Relaxed structures: Bi(0001) on HfC(001) (rock salt structure)

The metal film is strained to fit the substrate, and the learned potential PET-MAD placed it. DFT then relaxed the substrate's upper half and the film's two nearest planes, with the rest of the film rigid.

The substrate's slab alone (48 C and 48 Hf atoms), relaxed in r2SCAN+rVV10:
96
Lattice="3.2741 3.2741 0 -19.6444 19.6444 0 0 0 30.5284" pbc="T T F"
C -1.637 1.637 5.5
C 1.637 1.636 5.5
C -1.637 4.911 5.5
C -8.185 8.185 5.5
C -4.911 8.185 5.5
C -1.637 8.185 5.5
C -11.459 11.459 5.5
C -8.185 11.459 5.5
C -14.733 14.733 5.5
C -11.459 14.733 5.5
C -18.007 18.007 5.5
C -14.733 18.007 5.5
Hf 0 0 5.581
Hf -3.274 3.274 5.581
Hf 0 3.274 5.581
Hf -6.548 6.548 5.581
Hf -3.274 6.548 5.581
Hf -9.822 9.822 5.581
Hf -6.548 9.822 5.581
Hf -13.096 13.097 5.581
Hf -9.822 13.097 5.581
Hf -16.37 16.371 5.581
Hf -13.096 16.371 5.581
Hf -16.37 19.645 5.581
C 0 0 7.819
Hf -1.637 1.637 7.819
Hf 1.637 1.637 7.819
C -3.274 3.274 7.819
C 0 3.274 7.819
Hf -4.911 4.911 7.819
Hf -1.637 4.911 7.819
C -6.548 6.548 7.819
C -3.274 6.548 7.819
Hf -8.185 8.185 7.819
Hf -4.911 8.185 7.819
C -9.822 9.822 7.819
C -6.548 9.822 7.819
Hf -11.459 11.459 7.819
Hf -8.185 11.459 7.819
C -13.096 13.096 7.819
C -9.822 13.096 7.819
Hf -14.733 14.733 7.819
Hf -11.459 14.733 7.819
C -16.37 16.37 7.819
C -13.096 16.37 7.819
Hf -18.007 18.007 7.819
Hf -14.733 18.007 7.819
C -16.37 19.644 7.819
Hf 0 0 10.106
C -1.637 1.637 10.131
C 1.637 1.637 10.131
Hf -3.274 3.274 10.106
Hf 0 3.274 10.106
C -4.911 4.911 10.131
C -1.637 4.911 10.131
Hf -6.548 6.548 10.106
Hf -3.274 6.548 10.106
C -8.185 8.185 10.131
C -4.911 8.185 10.131
Hf -9.822 9.822 10.106
Hf -6.548 9.822 10.106
C -11.459 11.459 10.131
C -8.185 11.459 10.131
Hf -13.096 13.096 10.106
Hf -9.822 13.096 10.106
C -14.733 14.733 10.131
C -11.459 14.733 10.131
Hf -16.37 16.37 10.106
Hf -13.096 16.37 10.106
C -18.007 18.007 10.131
C -14.733 18.007 10.131
Hf -16.37 19.644 10.106
C 0 0 12.435
Hf -1.637 1.637 12.357
Hf 1.637 1.637 12.357
C -3.274 3.274 12.435
C 0 3.274 12.435
Hf -4.911 4.911 12.357
Hf -1.637 4.911 12.357
C -6.548 6.548 12.435
C -3.274 6.548 12.435
Hf -8.185 8.185 12.357
Hf -4.911 8.185 12.357
C -9.823 9.822 12.435
C -6.549 9.822 12.435
Hf -11.459 11.459 12.357
Hf -8.185 11.459 12.357
C -13.097 13.096 12.435
C -9.823 13.096 12.435
Hf -14.733 14.733 12.357
Hf -11.459 14.733 12.357
C -16.371 16.37 12.435
C -13.097 16.37 12.435
Hf -18.007 18.007 12.357
Hf -14.733 18.007 12.357
C -16.371 19.644 12.435

The strained film alone (42 Bi atoms), relaxed in r2SCAN+rVV10:
42
Lattice="3.2741 3.2741 0 -19.6444 19.6444 0 0 0 30.5284" pbc="T T F"
Bi 1.619 4.142 14.746
Bi -3.058 5.078 14.746
Bi -4.461 9.287 14.746
Bi -9.138 10.223 14.746
Bi -10.541 14.432 14.746
Bi -15.219 15.368 14.746
Bi -16.622 19.577 14.746
Bi -1.005 3.404 16.323
Bi -2.408 7.613 16.323
Bi -7.085 8.549 16.323
Bi -8.488 12.758 16.323
Bi -13.166 13.694 16.323
Bi -14.569 17.903 16.323
Bi -15.972 22.113 16.323
Bi 1.22 1.817 18.763
Bi -0.184 6.027 18.763
Bi -4.861 6.962 18.763
Bi -6.264 11.172 18.763
Bi -10.941 12.107 18.763
Bi -12.344 16.317 18.763
Bi -17.022 17.252 18.763
Bi 1.843 4.312 20.375
Bi -2.834 5.247 20.375
Bi -4.237 9.457 20.375
Bi -8.914 10.392 20.375
Bi -10.318 14.602 20.375
Bi -14.995 15.537 20.375
Bi -16.398 19.747 20.375
Bi -0.807 3.532 22.774
Bi -2.21 7.742 22.774
Bi -6.888 8.677 22.774
Bi -8.291 12.887 22.774
Bi -12.968 13.822 22.774
Bi -14.371 18.032 22.774
Bi -15.774 22.241 22.774
Bi 1.22 1.817 24.387
Bi -0.184 6.027 24.387
Bi -4.861 6.962 24.387
Bi -6.264 11.172 24.387
Bi -10.941 12.107 24.387
Bi -12.344 16.317 24.387
Bi -17.022 17.252 24.387
